Relaxed structures: P42/mnm CrO2(100) on I4/mmm WSi2(001)

3 cells of CrO2(100) on 4 of WSi2(001), with [010] along [110]; the film is strained by +3.6% and +2.8% in the plane and −3.6% along its normal. The learned potential PET-MAD placed the film on the substrate, for up to three pairs of terminations. DFT then relaxed up to 6 Å on each side of the interface, with the rest of the substrate held and the rest of the film rigid, and the same atoms of each slab alone.

The interface (18 Cr, 36 O, 24 Si and 12 W atoms), relaxed in r2SCAN+rVV10:
90
Lattice="3.2036 3.2036 0 -6.4072 6.4072 0 0 0 38.4" pbc="T T F"
Si -1.596 1.6 7.132
Si -4.8 4.804 7.132
Si -1.596 4.804 7.132
Si -4.8 8.007 7.132
W -3.201 3.203 8.409
W 0.003 3.203 8.409
W -6.405 6.407 8.409
W -3.201 6.407 8.409
Si -1.598 1.6 9.659
Si -4.802 4.804 9.659
Si -1.598 4.804 9.659
Si -4.802 8.007 9.659
Si -3.202 3.203 10.964
Si 0.001 3.203 10.964
Si -6.406 6.406 10.964
Si -3.202 6.406 10.964
W -1.602 1.602 12.254
W 1.602 1.602 12.254
W -4.805 4.805 12.254
W -1.602 4.805 12.254
Si -3.204 3.204 13.537
Si 0.002 3.214 13.555
Si 3.191 3.191 13.561
Si -3.194 6.409 13.555
Si -1.571 1.604 14.867
Si 1.568 1.568 14.864
Si -4.803 4.836 14.867
Si -1.605 4.802 14.895
W 0.032 3.232 16.149
W 3.151 3.152 16.119
W -3.175 6.439 16.149
W -0.005 6.402 16.058
Si 1.486 1.485 17.408
Si -1.669 1.801 17.48
Si -4.607 4.738 17.48
Si -1.621 4.787 17.588
O 1.018 1.017 18.93
O -1.685 2.152 19.074
O -4.256 4.724 19.073
Cr -2.352 4.056 20.023
Cr -0.145 1.96 20.321
Cr -4.448 6.263 20.321
O -0.637 3.629 20.822
O -2.78 5.772 20.821
O 1.494 1.495 21.158
O 2.044 4.12 21.332
O -0.144 6.265 21.263
O -2.289 8.454 21.331
Cr 0.349 4.659 22.246
Cr -1.75 6.759 22.245
Cr 2.511 2.513 22.379
O 0.812 2.995 23.116
O -1.317 5.093 23.058
O -3.413 7.221 23.117
O 0.302 0.304 23.531
O -1.845 2.443 23.476
O -3.965 4.565 23.475
Cr -0.17 1.986 24.386
Cr -2.306 4.103 24.36
Cr -4.423 6.239 24.386
O 1.526 1.528 25.201
O -0.61 3.664 25.201
O -2.746 5.8 25.201
O 2.06 4.198 25.648
O -0.076 6.334 25.648
O -2.212 8.469 25.648
Cr 2.495 2.498 26.487
Cr 0.36 4.633 26.487
Cr -1.776 6.769 26.487
O 0.795 2.933 27.326
O -1.341 5.069 27.326
O -3.476 7.205 27.326
O 0.261 0.263 27.773
O -1.874 2.399 27.773
O -4.01 4.535 27.773
Cr -0.174 1.964 28.612
Cr -2.31 4.099 28.612
Cr -4.446 6.235 28.612
O 1.526 1.528 29.45
O -0.61 3.664 29.45
O -2.746 5.8 29.45
O 2.06 4.198 29.898
O -0.076 6.334 29.898
O -2.212 8.469 29.898
Cr 2.495 2.498 30.736
Cr 0.36 4.633 30.736
Cr -1.776 6.769 30.736
O 0.795 2.933 31.575
O -1.341 5.069 31.575
O -3.476 7.205 31.575

The strained slab of P42/mnm CrO2(100) alone (18 Cr and 36 O atoms), relaxed in r2SCAN+rVV10:
54
Lattice="3.2036 3.2036 0 -6.4072 6.4072 0 0 0 25.6" pbc="T T F"
O 0.35 0.389 6.616
O -1.792 2.526 6.617
O -3.923 4.655 6.618
Cr -0.37 1.783 7.535
Cr -2.51 3.915 7.53
Cr -4.642 6.054 7.534
O 1.463 1.473 8.294
O -0.672 3.61 8.29
O -2.806 5.745 8.29
O 1.93 4.09 8.752
O -0.205 6.226 8.753
O -2.341 8.362 8.752
Cr 2.363 2.387 9.644
Cr 0.227 4.522 9.643
Cr -1.909 6.658 9.643
O 0.693 2.851 10.459
O -1.443 4.987 10.46
O -3.578 7.123 10.46
O 0.16 0.177 10.889
O -1.976 2.312 10.889
O -4.112 4.448 10.889
Cr -0.303 1.855 11.752
Cr -2.439 3.99 11.752
Cr -4.575 6.126 11.752
O 1.392 1.409 12.576
O -0.743 3.545 12.576
O -2.879 5.681 12.576
O 1.926 4.079 13.024
O -0.21 6.215 13.024
O -2.345 8.351 13.024
Cr 2.362 2.379 13.862
Cr 0.226 4.515 13.862
Cr -1.91 6.65 13.862
O 0.662 2.814 14.701
O -1.474 4.95 14.701
O -3.61 7.086 14.701
O 0.128 0.145 15.148
O -2.008 2.281 15.148
O -4.144 4.416 15.148
Cr -0.308 1.845 15.987
Cr -2.444 3.981 15.987
Cr -4.579 6.117 15.987
O 1.392 1.409 16.826
O -0.743 3.545 16.826
O -2.879 5.681 16.826
O 1.926 4.079 17.273
O -0.21 6.215 17.273
O -2.345 8.351 17.273
Cr 2.362 2.379 18.112
Cr 0.226 4.515 18.112
Cr -1.91 6.65 18.112
O 0.662 2.814 18.951
O -1.474 4.95 18.951
O -3.61 7.086 18.951
